Relaxed crystal structures

Zn(N3)2 (P21/c), relaxed in HSE06+D3:
{"group": "P2_1/c", "cell": {"a": 3.456, "b": 16.274, "c": 7.425, "beta": 111.57}, "sites": [["Zn", "4e", 0.0643, 0.0838, 0.1009], ["N", "4e", 0.1562, 0.5377, 0.6717], ["N", "4e", 0.2017, 0.7436, 0.644], ["N", "4e", 0.2915, 0.6991, 0.2345], ["N", "4e", 0.3859, 0.0962, 0.5432], ["N", "4e", 0.3828, 0.6372, 0.332], ["N", "4e", 0.3934, 0.5679, 0.8185]]}

Ca4HfN4 (P-1), relaxed in HSE06+D3:
{"group": "P-1", "cell": {"a": 6.019, "b": 6.026, "c": 9.134, "alpha": 85.06, "beta": 70.73, "gamma": 68.38}, "sites": [["Ca", "2i", 0.0446, 0.244, 0.4014], ["Ca", "2i", 0.2648, 0.2458, 0.991], ["Ca", "2i", 0.3076, 0.7351, 0.8076], ["Ca", "2i", 0.4513, 0.2639, 0.5748], ["Hf", "2i", 0.1071, 0.7182, 0.2366], ["N", "2i", 0.0748, 0.4892, 0.8027], ["N", "2i", 0.1863, 0.0152, 0.6144], ["N", "2i", 0.3046, 0.5113, 0.3778], ["N", "2i", 0.3054, 0.8488, 0.0475]]}

AsN9 (P21/c), relaxed in HSE06+D3:
{"group": "P2_1/c", "cell": {"a": 7.342, "b": 11.683, "c": 7.008, "beta": 107.08}, "sites": [["As", "4e", 0.2129, 0.0549, 0.3829], ["N", "4e", 0.0005, 0.2216, 0.4829], ["N", "4e", 0.0155, 0.1179, 0.4786], ["N", "4e", 0.0215, 0.6836, 0.511], ["N", "4e", 0.2834, 0.0209, 0.9212], ["N", "4e", 0.3283, 0.1974, 0.3569], ["N", "4e", 0.3277, 0.0197, 0.781], ["N", "4e", 0.3875, 0.7512, 0.4044], ["N", "4e", 0.385, 0.016, 0.635], ["N", "4e", 0.4753, 0.2221, 0.4838]]}

ZnAlON (Pmc21), relaxed in HSE06+D3:
{"group": "Pmc2_1", "cell": {"a": 3.125, "b": 5.482, "c": 5.041}, "sites": [["Zn", "2a", 0, 0.1519, 0], ["Al", "2b", 0.5, 0.3352, 0.489], ["O", "2b", 0.5, 0.3606, 0.8483], ["N", "2a", 0, 0.1899, 0.3872]]}

ZnAlON (Pca21), relaxed in HSE06+D3:
{"group": "Pca2_1", "cell": {"a": 5.444, "b": 6.274, "c": 5.054}, "sites": [["Al", "4a", 0.0861, 0.1171, 0], ["Zn", "4a", 0.0764, 0.6399, 0.001], ["N", "4a", 0.0968, 0.1099, 0.3676], ["O", "4a", 0.0664, 0.6386, 0.4028]]}

CuC2NH5I (C2/c), relaxed in HSE06+D3:
{"group": "C2/c", "cell": {"a": 8.963, "b": 15.229, "c": 6.917, "beta": 104.39}, "sites": [["N", "8f", 0.1671, 0.1672, 0.4897], ["H", "8f", -0.0223, 0.2469, 0.4916], ["H", "8f", 0.1202, 0.3897, 0.5059], ["H", "8f", 0.1324, 0.2545, 0.7038], ["H", "8f", 0.1283, 0.3291, 0.2925], ["H", "8f", 0.1337, 0.1574, 0.3395], ["Cu", "8f", 0.0828, 0.0598, 0.6168], ["C", "8f", 0.103, 0.2499, 0.541], ["C", "8f", 0.1644, 0.3295, 0.4553], ["I", "8f", 0.2185, 0.0789, 1.0039]]}

CuC2NH5I (P-1), relaxed in HSE06+D3:
{"group": "P-1", "cell": {"a": 4.245, "b": 8.647, "c": 7.027, "alpha": 64.29, "beta": 90.8, "gamma": 76.33}, "sites": [["Cu", "2i", 0.187, 0.1115, -0.0684], ["I", "2i", 0.33, -0.1562, 0.3134], ["N", "2i", 0.1516, 0.3401, -0.0221], ["C", "2i", 0.0343, 0.3298, 0.1766], ["C", "2i", -0.0246, 0.5058, -0.2058], ["H", "2i", 0.3922, 0.3365, -0.0129], ["H", "2i", -0.2099, 0.3091, 0.1773], ["H", "2i", -0.2729, 0.4977, -0.2336], ["H", "2i", 0.188, 0.2113, 0.3097], ["H", "2i", 0.0898, 0.5137, -0.3465]]}
